Relaxed surfaces of InSn2Te3 (P-3m1)

Miller indices refer to the conventional cell with roughly a = 4.5 Å, c = 11.0 Å. A slab's termination, or an adsorbate's site, needn't be the most stable one. Unless it was free, the lattice is the bulk crystal's, which may come from another functional.

A (0001) slab (2 In, 4 Sn and 6 Te atoms), relaxed in r2SCAN with the first 6 atoms held:
12
Lattice="4.4594 0 0 0 7.724 0 0 0 25.3152" pbc="T T F"
In 0 0 10.801
In 2.23 3.862 10.801
Te 2.23 1.287 12.617
Te 0 5.149 12.617
Sn 0 2.575 14.432
Sn 2.23 6.437 14.432
Sn 2.23 1.191 7.41
Te 0 2.478 8.904
Te 2.23 6.592 9.149
Te 0 7.667 16.231
Te 2.23 3.869 16.367
Sn 0 5.263 17.789

A (10-12) slab (5 In, 10 Sn and 15 Te atoms), relaxed in r2SCAN:
30
Lattice="4.4594 0 0 0 13.4207 0 0 0 27.0045" pbc="T T F"
Te 0 4.425 7.07
Te 0 8.973 7.125
Te 0 13.221 7.122
Sn 2.23 2.294 7.249
Sn 2.23 6.787 7.316
In 2.23 11.172 7.467
Te 2.23 2.225 10.198
Sn 0 4.493 10.221
Sn 0 13.373 10.219
Te 2.23 6.708 10.267
In 0 8.95 10.285
Te 2.23 11.155 10.45
Te 0 4.516 13.418
Te 0 0.042 13.502
Sn 2.23 2.296 13.471
In 2.23 6.753 13.502
Sn 2.23 11.209 13.533
Te 0 8.989 13.586
Te 2.23 2.35 16.555
In 0 4.556 16.72
Te 2.23 6.797 16.737
Sn 0 0.132 16.786
Sn 0 9.013 16.783
Te 2.23 11.28 16.807
In 2.23 2.333 19.537
Sn 2.23 6.718 19.689
Sn 2.23 11.211 19.756
Te 0 0.284 19.882
Te 0 4.533 19.879
Te 0 9.08 19.934

A (10-13) slab (10 In, 20 Sn and 30 Te atoms), relaxed in r2SCAN:
60
Lattice="4.4594 0 0 0 31.918 0 0 0 27.6197" pbc="T T F"
Te 0 3.872 7.292
Sn 2.23 5.789 7.726
Sn 0 21.853 7.801
Te 2.23 23.798 7.907
Te 0 8.4 8.127
In 0 26.216 8.584
Te 0 12.323 8.828
In 2.23 10.224 8.859
Te 2.23 28.554 8.899
Sn 2.23 14.733 9.471
Sn 0 30.58 9.476
Te 2.23 1.141 9.747
Te 0 16.796 9.665
Sn 0 3.146 10.143
Sn 2.23 19.117 10.271
Te 2.23 5.564 10.727
Te 0 21.23 10.689
In 0 7.586 11.075
In 2.23 23.562 11.087
Te 2.23 9.616 11.69
Te 0 25.728 11.666
Sn 0 11.957 11.823
Sn 2.23 27.896 11.825
Te 2.23 14.035 12.342
Te 0 30.18 12.39
Sn 2.23 0.49 12.664
Sn 0 16.353 12.711
Te 2.23 18.472 13.143
Te 0 2.614 13.486
In 2.23 4.744 13.81
In 0 20.703 13.81
Te 0 6.874 14.134
Te 2.23 22.934 14.477
Sn 0 25.053 14.908
Sn 2.23 8.998 14.955
Te 0 11.226 15.23
Te 2.23 27.371 15.278
Sn 2.23 13.51 15.795
Sn 0 29.449 15.797
Te 2.23 31.79 15.93
Te 0 15.678 15.954
In 0 1.902 16.544
In 2.23 17.844 16.532
Te 2.23 3.924 16.893
Te 0 20.176 16.93
Sn 2.23 22.289 17.348
Sn 0 6.342 17.476
Te 2.23 8.347 17.873
Te 0 24.61 17.954
Sn 0 10.826 18.144
Sn 2.23 26.673 18.149
Te 2.23 12.852 18.721
Te 0 29.083 18.792
In 2.23 31.182 18.761
In 0 15.19 19.036
Te 0 1.088 19.493
Te 2.23 17.608 19.713
Sn 0 19.553 19.818
Sn 2.23 3.699 19.894
Te 0 5.616 20.328

A (10-11) slab (8 In, 16 Sn and 24 Te atoms), relaxed in r2SCAN:
48
Lattice="8.9189 0 0 2.2297 11.6348 0 0 0 28.9121" pbc="T T F"
In 8.922 0.273 7.249
Te 4.466 9.76 7.922
Te 8.916 9.761 7.931
Sn 6.694 7.712 8.419
Sn 2.231 7.822 8.351
Te 4.477 5.24 8.894
Te 8.903 5.243 8.882
Sn 2.235 3.319 9.572
Sn 6.686 3.328 9.565
Te 4.457 0.824 10.3
Te 8.925 0.82 10.352
In 4.482 10.504 10.78
In 8.899 10.508 10.791
Te 2.232 8.372 11.297
Te 6.691 8.367 11.319
Sn 4.445 6.042 11.841
Sn 8.933 6.038 11.82
Te 2.226 3.971 12.448
Te 6.694 3.974 12.467
Sn 4.459 1.656 13.123
Sn 8.919 1.65 13.256
Te 4.466 11.266 13.843
Te 8.913 11.267 13.847
In 2.229 9.083 14.419
In 6.69 9.059 14.493
Te 4.453 6.876 15.069
Te 8.925 6.875 15.065
Sn 6.689 4.858 15.656
Sn 2.23 4.851 15.789
Te 8.914 2.533 16.445
Te 4.463 2.536 16.464
Sn 2.244 0.465 17.071
Sn 6.675 0.469 17.093
Te 2.228 9.775 17.593
Te 6.687 9.77 17.615
In 4.436 7.638 18.132
In 8.939 7.634 18.121
Te 2.232 5.683 18.612
Te 6.683 5.687 18.56
Sn 4.454 3.188 19.341
Sn 8.922 3.179 19.347
Te 2.212 1.267 20.018
Te 6.705 1.264 20.031
Sn 2.224 10.43 20.493
Sn 6.688 10.32 20.561
Te 4.453 8.382 20.99
Te 8.922 8.381 20.981
In 6.686 6.234 21.664

A (21-33) slab (16 In, 32 Sn and 48 Te atoms), relaxed in r2SCAN:
96
Lattice="11.8466 0 0 -1.6787 23.5374 0 0 0 25.1861" pbc="T T F"
In -1.672 23.477 7.206
Te 1.488 2.743 7.501
Te 0.598 14.482 7.495
Sn 2.341 16.81 7.736
Sn 3.268 5.214 7.818
Te 5.13 8.017 7.78
Te 4.306 19.838 7.765
Sn 6.628 10.613 8.247
Sn 5.818 22.341 8.224
Te 9.457 1.718 8.264
Te 8.563 13.41 8.291
Te 0.01 18.41 8.625
Te 0.839 6.65 8.694
In 11.104 4.084 8.9
In 10.223 15.811 8.862
Sn 2.781 9.459 9.011
Sn 1.912 21.202 8.977
Te 5.137 0.334 9.112
Te 4.254 12.105 9.088
Sn 6.161 14.728 9.392
Sn 6.957 3.031 9.515
Te 8.559 5.619 9.591
Te 7.693 17.364 9.558
In 9.334 20.016 9.915
In 10.18 8.274 10.037
Te -0.03 10.99 10.147
Sn 2.395 1.842 10.199
Sn 1.539 13.579 10.151
Te -0.869 22.791 10.182
Te 4.246 4.555 10.531
Sn 5.95 7.183 10.483
Te 3.357 16.339 10.505
Sn 5.091 18.927 10.45
Te 7.616 9.922 10.975
In 9.359 12.485 10.985
Te 6.788 21.673 10.958
In 10.151 0.74 11.051
Sn 0.871 17.81 11.484
Te 0.007 3.328 11.596
Sn 1.702 6.067 11.598
Te -0.865 15.096 11.574
Te 3.421 8.675 11.793
Te 2.548 20.463 11.769
Sn 4.26 23.129 12.068
Sn 5.121 11.346 12.211
Te 6.804 14.023 12.248
Te 7.669 2.243 12.305
In 9.334 4.889 12.613
In 8.484 16.659 12.573
Te 11.014 7.526 12.938
Te 10.149 19.305 12.881
Sn 0.85 10.203 12.975
Sn 0.032 21.957 13.118
Te 3.423 1.086 13.417
Te 2.55 12.873 13.393
Te 6.836 6.452 13.613
Sn 4.269 15.481 13.588
Te 5.964 18.22 13.59
Sn 5.1 3.739 13.702
In 7.667 20.808 14.135
In 8.459 9.063 14.201
Te 10.202 11.627 14.211
Te 9.351 23.413 14.228
Sn 0.881 2.621 14.736
Te 2.614 5.209 14.681
Sn 0.021 14.365 14.704
Te 1.725 16.993 14.655
Sn 4.432 7.969 15.035
Te 6.001 10.558 15.039
Sn 3.576 19.706 14.987
Te 5.161 22.294 15.004
In 7.638 13.275 15.149
In 8.484 1.532 15.271
Te 10.125 4.184 15.628
Te 9.258 15.929 15.595
Sn -0.986 18.517 15.671
Sn -0.19 6.82 15.794
Te 1.717 9.443 16.099
Te 0.835 21.214 16.074
Sn 4.059 0.346 16.209
Sn 3.191 12.089 16.175
In 7.595 5.737 16.324
In 6.714 17.464 16.286
Te 5.132 14.898 16.492
Te 5.961 3.138 16.561
Te 9.255 8.139 16.895
Sn -0.657 10.935 16.939
Te 8.361 19.831 16.922
Sn -1.526 22.745 16.963
Te 1.666 1.71 17.421
Sn 3.63 4.738 17.45
Te 0.841 13.531 17.406
Sn 2.703 16.334 17.368
Te 5.374 7.067 17.691
Te 4.483 18.805 17.685
In 5.964 21.609 17.98

A (10-13) slab (10 In, 20 Sn and 30 Te atoms), relaxed in r2SCAN:
60
Lattice="8.9189 0 0 2.2297 15.959 0 0 0 27.6197" pbc="T T F"
In 2.231 15.889 7.128
Te 2.242 2.103 7.567
Te 6.682 2.102 7.566
Sn 8.922 4.044 8.023
Sn 4.459 4.151 8.079
Te 2.254 6.716 8.367
Te 6.67 6.73 8.377
Sn 4.458 8.685 9.017
Sn 8.925 8.7 9
Te 6.701 11.219 9.288
Te 2.219 11.275 9.28
In 4.489 12.999 10.182
In 8.891 12.999 10.188
Te 2.227 15.201 10.242
Te 6.689 15.182 10.205
Sn 2.238 1.555 10.554
Sn 6.686 1.552 10.553
Te 4.463 3.722 11.008
Te 8.916 3.71 10.992
Sn 2.218 6.066 11.297
Sn 6.706 6.076 11.299
Te 4.452 8.16 11.937
Te 8.93 8.176 11.916
In 2.239 10.435 12.3
In 6.687 10.41 12.321
Te 4.458 12.543 13.072
Te 8.922 12.541 13.067
Sn 6.688 14.788 13.228
Sn 2.232 14.793 13.324
Te 2.23 0.97 13.81
Te 6.689 0.97 13.81
Sn 4.457 3.106 14.296
Sn 8.92 3.111 14.391
Te 2.231 5.356 14.548
Te 6.686 5.359 14.553
In 4.45 7.464 15.32
In 8.921 7.489 15.299
Te 2.238 9.739 15.683
Te 6.678 9.723 15.703
Sn 4.471 11.834 16.323
Sn 8.903 11.823 16.32
Te 2.226 14.177 16.612
Te 6.692 14.189 16.628
Sn 2.222 0.385 17.065
Sn 6.693 0.388 17.067
Te 4.462 2.698 17.378
Te 8.919 2.717 17.414
In 2.2 4.901 17.437
In 6.717 4.9 17.432
Te 4.47 6.625 18.339
Te 8.907 6.681 18.332
Sn 2.231 9.214 18.603
Sn 6.683 9.199 18.62
Te 8.938 11.17 19.243
Te 4.435 11.183 19.252
Sn 2.231 13.748 19.541
Sn 6.686 13.855 19.597
Te 4.447 15.797 20.052
Te 8.926 15.797 20.054
In 4.459 2.01 20.491

A (01-11) slab (8 In, 16 Sn and 24 Te atoms), relaxed in r2SCAN:
48
Lattice="4.4594 0 0 0 23.2697 0 0 0 28.9302" pbc="T T F"
In 0 0.031 7.248
Sn 0 7.735 7.446
Sn 0 15.657 7.359
Te 2.23 14.297 8.769
Te 2.23 6.427 8.931
Te 0 10.257 8.856
Te 0 18.11 8.959
Te 2.23 22.098 9.14
Te 0 2.509 9.229
Sn 2.23 9.092 10.609
Sn 2.23 16.891 10.625
In 2.23 1.32 10.757
In 0 12.866 10.809
Sn 0 20.783 10.887
Sn 0 5.056 11.009
Te 0 0.076 12.632
Te 0 7.765 12.61
Te 2.23 11.623 12.647
Te 0 15.479 12.64
Te 2.23 3.785 12.698
Te 2.23 19.34 12.651
In 2.23 14.229 14.274
Sn 0 18.024 14.398
Sn 2.23 6.517 14.48
Sn 0 10.245 14.45
Sn 2.23 22.008 14.533
In 0 2.533 14.656
Te 0 12.978 16.233
Te 2.23 1.284 16.29
Te 0 5.14 16.283
Te 2.23 8.998 16.321
Te 2.23 16.687 16.298
Te 0 20.692 16.279
Sn 2.23 11.706 17.922
Sn 2.23 19.249 18.043
In 2.23 3.897 18.121
In 0 15.443 18.173
Sn 0 7.67 18.321
Sn 0 23.141 18.306
Te 2.23 14.254 19.701
Te 0 17.934 19.79
Te 0 10.336 20
Te 2.23 21.922 19.971
Te 2.23 6.505 20.075
Te 0 2.466 20.161
Sn 2.23 9.028 21.484
Sn 2.23 1.105 21.571
In 2.23 16.732 21.683

A (10-10) slab (4 In, 8 Sn and 12 Te atoms), relaxed in r2SCAN:
24
Lattice="4.4594 0 0 0 10.9752 0 0 0 31.0753" pbc="T T F"
Sn 2.23 3.754 7.376
Te 0 1.985 8.202
In 2.23 0.005 9.733
Te 2.23 5.449 9.779
Sn 0 3.748 10.912
Te 0 9.109 11.099
Te 2.23 1.665 12.412
Sn 2.23 7.425 12.356
In 0 10.898 13.504
Te 0 5.401 13.615
Sn 2.23 3.65 14.823
Te 2.23 9.266 14.865
Te 0 1.709 16.21
Sn 0 7.325 16.252
Te 2.23 5.574 17.46
In 2.23 0.077 17.572
Sn 0 3.55 18.72
Te 0 9.31 18.664
Te 2.23 1.866 19.976
Sn 2.23 7.227 20.163
Te 0 5.526 21.296
In 0 10.971 21.342
Te 2.23 8.991 22.873
Sn 0 7.221 23.699

A (10-11) slab (4 In, 8 Sn and 12 Te atoms), relaxed in r2SCAN with the first 10 atoms held:
24
Lattice="4.4594 0 0 2.2297 11.6348 0 0 0 28.3004" pbc="T T F"
Te 2.23 8.213 11.425
Sn 4.459 6.073 12.036
Te 2.23 3.895 12.635
Sn 4.459 1.716 13.233
Te 4.459 11.211 13.844
In 2.23 9.071 14.456
Te 4.459 6.931 15.068
Sn 2.23 4.791 15.679
Te 4.459 2.613 16.278
Sn 2.23 0.434 16.876
In 4.459 0.034 7.201
Te 4.459 9.561 7.936
Sn 2.23 7.456 8.549
Te 4.459 5.182 9.021
Sn 2.23 3.203 9.742
Te 4.459 0.814 10.261
In 4.459 10.44 10.818
Te 2.23 9.853 17.502
In 4.459 7.603 18.145
Te 2.23 5.698 18.529
Sn 4.459 3.217 19.233
Te 2.23 1.332 19.827
Sn 2.23 10.389 20.459
Te 4.459 8.466 20.887

A (12-32) slab (8 In, 16 Sn and 24 Te atoms), relaxed in r2SCAN:
48
Lattice="11.7986 0 0 3.371 11.3568 0 0 0 27.9622" pbc="T T F"
Sn 2.288 3.587 7.456
Te 4.347 1.716 8.334
Sn 9.973 4.173 8.792
In 7.509 0.311 8.928
Te 3.187 5.941 8.957
Te 12.252 2.5 9.435
Sn 5.52 4.294 9.905
Te 13.541 10.213 10.059
Te 10.802 6.432 10.499
In 3.75 0.804 10.929
Te 8.445 2.723 10.856
Sn 4.084 8.461 10.926
Sn 1.501 4.852 11.238
Te 9.318 10.429 11.351
Te 6.709 6.713 11.842
In 10.854 1.082 11.897
Sn 12.026 8.99 12.254
Te 4.226 3.233 12.353
Te 5.092 10.909 12.544
Sn 9.231 5.197 12.674
In 6.804 1.389 13.245
Te 2.61 7.248 13.183
Te 11.725 3.504 13.748
Sn 7.457 9.022 13.685
Te 12.715 11.23 14.215
Sn 5.184 5.712 14.277
In 2.467 1.988 14.717
Te 10.032 7.486 14.779
Sn 3.41 9.537 15.288
Te 7.549 3.825 15.418
Te 5.044 0.145 15.609
Sn 12.414 5.744 15.708
In 10.215 2.295 16.066
Te 5.933 8.021 16.12
Te 3.324 4.305 16.611
Sn 11.141 9.882 16.724
In 5.52 2.573 17.033
Sn 8.557 6.273 17.036
Te 0.826 0.654 17.106
Te 13.638 8.302 17.463
Te 10.899 4.521 17.903
Sn 7.122 10.44 18.058
Te 8.817 0.877 18.528
In 1.761 3.066 19.035
Te 9.454 8.793 19.005
Sn 14.467 10.561 19.17
Te 4.923 1.661 19.629
Sn 10.353 11.146 20.506

A (21-32) slab (8 In, 16 Sn and 24 Te atoms), relaxed in r2SCAN:
48
Lattice="11.7986 0 0 -3.371 11.3568 0 0 0 24.2285" pbc="T T F"
Te -0.005 5.285 7.144
Te 4.881 1.367 7.238
Te 6.822 9.098 7.201
In 4.273 11.043 7.158
Sn 2.505 3.3 7.395
Sn 9.202 7.182 7.367
Te 7.61 4.996 8.528
Te 2.43 8.791 8.502
Te 0.934 1.076 8.561
Sn 10.213 3.265 8.609
Sn 5.222 7.078 8.579
In 0.116 10.74 8.883
Sn 0.856 6.459 9.707
Sn 5.824 2.49 9.813
Te -1.659 8.39 9.92
In 7.536 10.183 9.894
Te 3.35 4.506 9.96
Te 8.406 0.684 10.059
In 3.345 9.817 11.221
Sn 1.677 2.273 11.269
Te -0.874 4.143 11.347
Te 5.865 7.981 11.349
Sn 8.403 6.071 11.403
Te 4.264 0.388 11.5
Te 1.635 7.592 12.729
Sn 9.295 1.909 12.825
Te 6.774 3.837 12.882
Te -3.337 11.355 12.879
Sn 4.223 5.706 12.959
In -0.817 9.519 13.007
Te 9.292 7.295 14.17
Te 2.549 3.474 14.269
In 6.791 9.153 14.334
Te 4.187 10.946 14.308
Sn 0.075 5.49 14.415
Sn 5.044 1.52 14.522
In 2.412 8.596 15.345
Sn 0.677 0.902 15.65
Sn 7.485 4.715 15.619
Te 10.088 2.984 15.701
Te 4.965 6.904 15.667
Te 0.098 10.545 15.726
Sn 3.395 4.68 16.833
Sn 8.495 0.797 16.861
Te 1.018 6.613 16.991
Te 7.505 10.238 17.028
Te 5.904 2.694 17.085
In -1.745 8.294 17.07

A (11-23) slab (12 In, 24 Sn and 36 Te atoms), relaxed in r2SCAN:
72
Lattice="13.4207 0 0 -4.4454 14.7945 0 0 0 25.7638" pbc="T T F"
In -4.384 14.696 7.187
Sn 5.289 12.534 7.321
Sn 7.5 5.071 7.385
Te 2.456 12.729 7.902
Te 4.634 5.263 7.982
Te 10.528 0.469 8.058
Te 0.37 2.881 8.134
Te -1.953 10.319 8.144
Te 8.254 7.739 8.275
Sn 7.495 0.713 9.026
Sn 5.397 8.057 9.012
Sn -0.901 12.993 9.056
Sn 1.374 5.826 9.226
In 11.283 3.313 9.509
In 9.109 10.874 9.613
Te 4.504 1.373 9.817
Te 6.2 11.187 9.846
Te 2.124 8.722 9.885
Te 8.342 3.797 9.953
Te -1.529 6.169 10.085
Te -3.637 13.67 10.13
Sn 1.45 1.932 10.743
Sn 5.162 4.199 10.68
Sn -0.767 9.192 10.687
Sn 2.892 11.667 10.656
In 6.734 14.157 10.894
In 8.964 6.732 11.005
Te 0.051 12.1 11.72
Te 2.299 4.734 11.822
Te 5.962 7.2 11.828
Te 3.711 14.546 11.764
Te 12.039 2.172 12.068
Te 9.691 9.578 12.089
Sn 5.229 0.302 12.524
Sn 3.021 7.705 12.739
In 9.009 2.674 12.899
In 6.719 10.117 12.865
Sn -0.714 5.086 13.024
Sn -2.922 12.489 13.24
Te 6.037 3.213 13.674
Te 3.688 10.619 13.695
Te 9.766 5.591 13.936
Te 0.008 8.057 13.942
Te 2.256 0.691 14.043
Te 7.572 13.04 14
In 6.764 6.058 14.758
In 4.548 13.428 14.87
Sn 0.857 10.859 15.021
Sn 12.836 1.124 15.108
Sn 3.074 3.599 15.077
Sn 10.566 8.592 15.083
Te 1.499 13.916 15.634
Te 3.837 6.622 15.679
Te 7.385 8.994 15.81
Te 9.528 1.604 15.917
Te 0.183 4.069 15.879
Te -2.197 11.418 15.946
In 6.619 1.917 16.151
In 4.445 9.478 16.255
Sn 0.933 6.965 16.538
Sn 8.233 12.078 16.737
Sn -1.237 14.592 16.708
Sn 10.331 4.734 16.752
Te 7.474 5.052 17.488
Te 4.26 2.472 17.62
Te 1.937 9.91 17.629
Te 5.2 12.322 17.706
Te 11.094 7.528 17.782
Te 13.272 0.062 17.862
Sn 10.439 0.257 18.442
Sn 8.228 7.72 18.379
In 2.246 12.889 18.577

A (11-23) slab (18 In, 36 Sn and 54 Te atoms), relaxed in r2SCAN:
108
Lattice="13.4207 0 0 -4.4454 14.7945 0 0 0 31.4756" pbc="T T F"
In -4.416 14.768 7.107
Sn 5.268 12.529 7.338
Sn 7.456 5.099 7.375
Te 2.466 12.767 8.003
Te 10.517 0.474 8.077
Te 0.424 2.907 8.103
Te 4.627 5.289 8.067
Te -1.872 10.343 8.114
Te 8.245 7.803 8.225
Sn 5.372 8.076 9.034
Sn -0.88 12.986 9.038
Sn 7.478 0.71 9.12
Sn 1.41 5.794 9.156
In 11.261 3.292 9.41
In 9.032 10.736 9.438
Te 8.295 3.879 9.944
Te 2.132 8.753 9.913
Te 6.122 11.248 9.89
Te 4.534 1.399 9.951
Te -1.547 6.199 9.973
Te -3.686 13.625 10.009
Sn -0.794 9.215 10.72
Sn 1.424 1.892 10.753
Sn 5.21 4.198 10.827
Sn 2.96 11.655 10.797
In 8.949 6.744 10.944
In 6.718 14.161 10.907
Te 0.042 12.104 11.73
Te 2.261 4.736 11.777
Te 5.989 7.266 11.833
Te 3.773 14.553 11.828
Te 12 2.177 11.994
Te 9.653 9.586 12.007
Sn 5.197 0.35 12.687
Sn 2.941 7.764 12.674
Sn -0.773 5.212 12.816
Sn -2.971 12.604 12.926
In 8.959 2.666 12.955
In 6.715 10.088 12.958
Te 2.266 0.668 13.799
Te 5.989 3.141 13.85
Te 9.745 5.618 13.838
Te -0.01 8.087 13.772
Te 3.764 10.56 13.78
Te 7.536 13.002 13.85
In 6.746 6.062 14.789
In 4.535 13.44 14.832
Sn 3.062 3.628 14.882
Sn 10.461 8.475 14.916
Sn 0.842 11.01 14.864
Sn 12.694 1.109 14.955
Te 0.042 4.045 15.738
Te 3.756 6.521 15.704
Te 7.485 9.013 15.741
Te -2.18 11.443 15.738
Te 1.575 13.872 15.734
Te 9.749 1.57 15.771
Sn 0.811 6.982 16.521
Sn 10.444 4.463 16.593
In 4.525 9.445 16.643
Sn 8.218 11.875 16.612
Sn -1.401 14.41 16.56
In 6.76 2.029 16.686
Te 3.76 2.473 17.637
Te 7.516 4.949 17.626
Te 1.524 9.883 17.626
Te 0.095 0.004 17.704
Te -2.182 7.423 17.676
Te 5.296 12.325 17.696
In 4.546 5.425 18.52
Sn -1.39 10.281 18.55
In 2.345 12.797 18.517
Sn 0.858 2.879 18.66
Sn 10.564 0.327 18.801
Sn 8.308 7.74 18.788
Te 1.505 5.914 19.481
Te -0.593 13.299 19.468
Te 7.517 0.825 19.643
Te 5.287 8.332 19.648
Te 11.244 3.354 19.699
Te 9.017 10.781 19.746
In 4.557 1.347 20.531
Sn 8.295 3.892 20.649
In 2.342 8.724 20.569
Sn -1.339 6.198 20.723
Sn 6.099 11.23 20.679
Sn -3.567 13.67 20.755
Te 1.631 1.892 21.502
Te 5.21 4.212 21.531
Te 8.971 6.692 21.524
Te -0.675 9.26 21.467
Te 2.938 11.637 21.586
Te 6.928 14.132 21.563
In 0.028 12.149 22.037
In 2.244 4.799 22.066
Sn 12.096 2.297 22.32
Sn 8.133 0.015 22.441
Sn 6.027 7.381 22.355
Sn 9.94 9.899 22.438
Te 5.26 0.288 23.251
Te 8.878 2.802 23.409
Te -0.34 5.183 23.373
Te 2.988 7.616 23.399
Te -2.489 12.542 23.362
Te 6.594 10.118 23.472
Sn 6.05 2.992 24.1
Sn 3.791 10.356 24.137
In 0.055 8.117 24.369

A (11-26) slab (8 In, 16 Sn and 24 Te atoms), relaxed in r2SCAN:
48
Lattice="7.724 0 0 0 17.3042 0 0 0 24.2816" pbc="T T F"
Te 3.772 5.254 7.133
Te 6.168 11.036 7.226
In 0.024 13.872 7.193
Te 1.32 16.798 7.18
Sn 2.505 2.394 7.39
Sn 5.111 8.233 7.376
Te 7.716 3.475 8.484
Sn 6.656 0.54 8.594
Sn 1.451 6.314 8.633
Te 2.645 9.325 8.596
Te 5.062 14.865 8.579
In 4.053 12.033 8.961
Sn 4.987 4.728 9.764
In 7.654 10.468 9.78
Sn 2.544 16.169 9.773
Te 3.759 1.82 10.004
Te 6.358 7.598 9.994
Te 1.408 13.21 9.998
Te 7.632 0.045 11.339
Sn 1.234 2.948 11.335
Sn 6.366 14.451 11.295
Te 2.524 5.839 11.358
In 3.836 8.68 11.377
Te 5.269 11.46 11.531
Te 6.317 4.186 12.751
In 0.026 6.966 12.905
Te 1.338 9.807 12.923
Sn 2.628 12.698 12.947
Te 3.954 15.601 12.943
Sn 5.22 1.194 12.987
Te 2.454 2.436 14.283
Te 5.228 8.048 14.288
Te 0.103 13.826 14.277
In 3.931 5.178 14.502
Sn 6.599 10.918 14.518
Sn 1.318 16.781 14.509
In 7.533 3.612 15.321
Sn 2.411 9.332 15.648
Te 6.524 0.781 15.702
Te 1.217 6.321 15.685
Sn 4.93 15.105 15.687
Te 3.87 12.171 15.797
Sn 6.475 7.413 16.905
Sn 1.357 13.252 16.891
In 3.838 1.774 17.089
Te 5.418 4.61 17.055
Te 0.09 10.392 17.148
Te 2.542 16.152 17.101

A (21-33) slab (8 In, 16 Sn and 24 Te atoms), relaxed in r2SCAN with the first 18 atoms held:
48
Lattice="11.7986 0 0 0.8428 11.8165 0 0 0 24.9652" pbc="T T F"
Te 7.585 4.556 10.559
Sn 5.057 6.461 10.795
Te 2.528 8.327 11.016
In 11.799 10.194 11.237
Te 8.428 0.244 11.458
Sn 5.899 2.11 11.679
Te 3.371 4.015 11.915
Sn 0.843 5.92 12.151
Te 10.113 7.786 12.372
In 7.585 9.653 12.593
Te 5.057 11.519 12.814
Sn 1.686 1.569 13.035
Te 10.956 3.474 13.271
Sn 8.428 5.379 13.507
Te 5.899 7.245 13.728
In 3.371 9.112 13.949
Te 0.843 10.978 14.17
Sn 9.27 1.028 14.391
In 0.855 11.769 7.156
Te 9.077 1.592 7.427
Sn 6.824 3.623 7.831
Te 4.224 5.725 7.986
Sn 1.762 7.396 8.266
Te 10.843 9.502 8.372
Te 5.171 1.365 8.702
In 8.463 11.246 8.8
Sn 2.631 3.441 9.095
Te 11.85 5.182 9.088
Sn 9.344 7.125 9.545
Te 6.788 8.875 9.578
In 4.286 10.732 9.869
Te 0.792 0.745 10.11
Sn 10.128 2.502 10.097
Te 6.797 2.991 14.612
Te 1.733 6.778 15
Sn 4.177 5.007 15.102
In 10.906 8.536 15.307
Te 8.393 10.428 15.587
Sn 4.987 0.283 15.678
Te 2.47 2.339 15.986
Sn 11.692 4.062 16.085
In 6.675 8.042 16.396
Te 9.138 6.165 16.477
Te 4.336 9.809 16.731
Sn 0.77 0.121 16.905
Te 10.139 1.76 17.178
Sn 7.404 3.961 17.384
Te 5.216 5.879 17.735

A (21-31) slab (16 In, 32 Sn and 48 Te atoms), relaxed in r2SCAN:
96
Lattice="11.8466 0 0 3.4531 22.0539 0 0 0 25.9156" pbc="T T F"
In 0.031 0.017 7.195
Te 6.909 7.97 7.635
Te 14.655 19.031 7.578
Sn 6.007 5.149 7.841
Te 5.189 1.829 7.938
Te 12.86 12.941 7.934
Sn 13.613 15.944 7.883
Te 6.972 17.886 8.325
Te 11.032 6.961 8.401
Sn 11.804 9.918 8.387
Sn 7.659 21.014 8.368
In 10.35 3.805 8.512
In 6.129 14.82 8.557
Te 5.132 11.714 8.89
Te 9.366 0.729 8.956
Sn 4.552 8.827 9.14
Sn 12.241 19.845 9.086
Te 3.497 5.684 9.26
Te 11.183 16.747 9.272
Sn 2.851 2.759 9.52
Sn 10.491 13.797 9.557
Te 9.29 10.648 9.802
In 4.605 18.597 9.816
Te 5.134 21.587 9.871
In 8.635 7.678 9.952
Te 7.769 4.712 10.215
Sn 2.704 12.581 10.325
Te 3.561 15.776 10.264
Sn 6.798 1.596 10.371
Te 1.603 9.681 10.827
Sn 8.416 17.61 10.845
Te 9.31 20.672 10.79
Sn 12.584 6.618 10.862
Te 11.751 3.566 11.327
Te 7.543 14.575 11.356
In 6.66 11.63 11.45
In 10.877 0.613 11.557
Te 6.072 8.529 11.692
Te 13.643 19.583 11.705
Sn 5.112 5.581 12.004
Sn 12.772 16.602 12.004
Te 4.137 2.47 12.165
Te 11.766 13.522 12.196
Sn 10.918 10.564 12.325
Te 5.927 18.389 12.536
Sn 6.794 21.573 12.462
Te 10.122 7.395 12.574
In 9.322 4.462 12.921
In 5.138 15.469 12.995
Te 4.338 12.537 13.341
Te 8.534 1.542 13.379
Sn 11.12 20.412 13.453
Sn 3.542 9.367 13.591
Te 2.695 6.409 13.72
Te 10.324 17.461 13.75
Sn 1.688 3.329 13.912
Sn 9.349 14.35 13.912
Te 0.817 0.348 14.21
Te 8.388 11.402 14.223
In 3.583 19.318 14.358
In 7.8 8.301 14.465
Te 6.917 5.356 14.56
Te 2.709 16.365 14.588
Sn 6.045 2.321 15.071
Te 12.857 10.25 15.089
Sn 13.723 13.313 15.054
Te 8.604 21.313 15.126
Sn 7.662 18.335 15.544
Sn 11.756 7.35 15.591
Te 10.9 4.155 15.652
Te 6.691 15.219 15.701
In 5.826 12.253 15.964
Te 12.779 20.398 16.045
In 9.856 1.334 16.1
Te 5.17 9.283 16.114
Sn 3.969 6.135 16.358
Sn 11.609 17.172 16.396
Te 3.278 3.184 16.644
Te 10.963 14.247 16.656
Sn 2.219 0.087 16.829
Sn 9.908 11.104 16.775
Te 9.329 8.217 17.025
Te 5.094 19.202 16.959
In 8.332 5.111 17.358
In 4.11 16.126 17.404
Sn 2.656 10.013 17.528
Te 3.428 12.97 17.515
Sn 10.254 20.971 17.547
Te 7.489 2.045 17.59
Sn 0.847 3.987 18.033
Te 1.601 6.99 17.981
Te 9.271 18.102 17.978
Sn 8.454 14.782 18.075
Te 11.652 0.9 18.338
Te 7.551 11.961 18.281
In 14.429 19.914 18.721
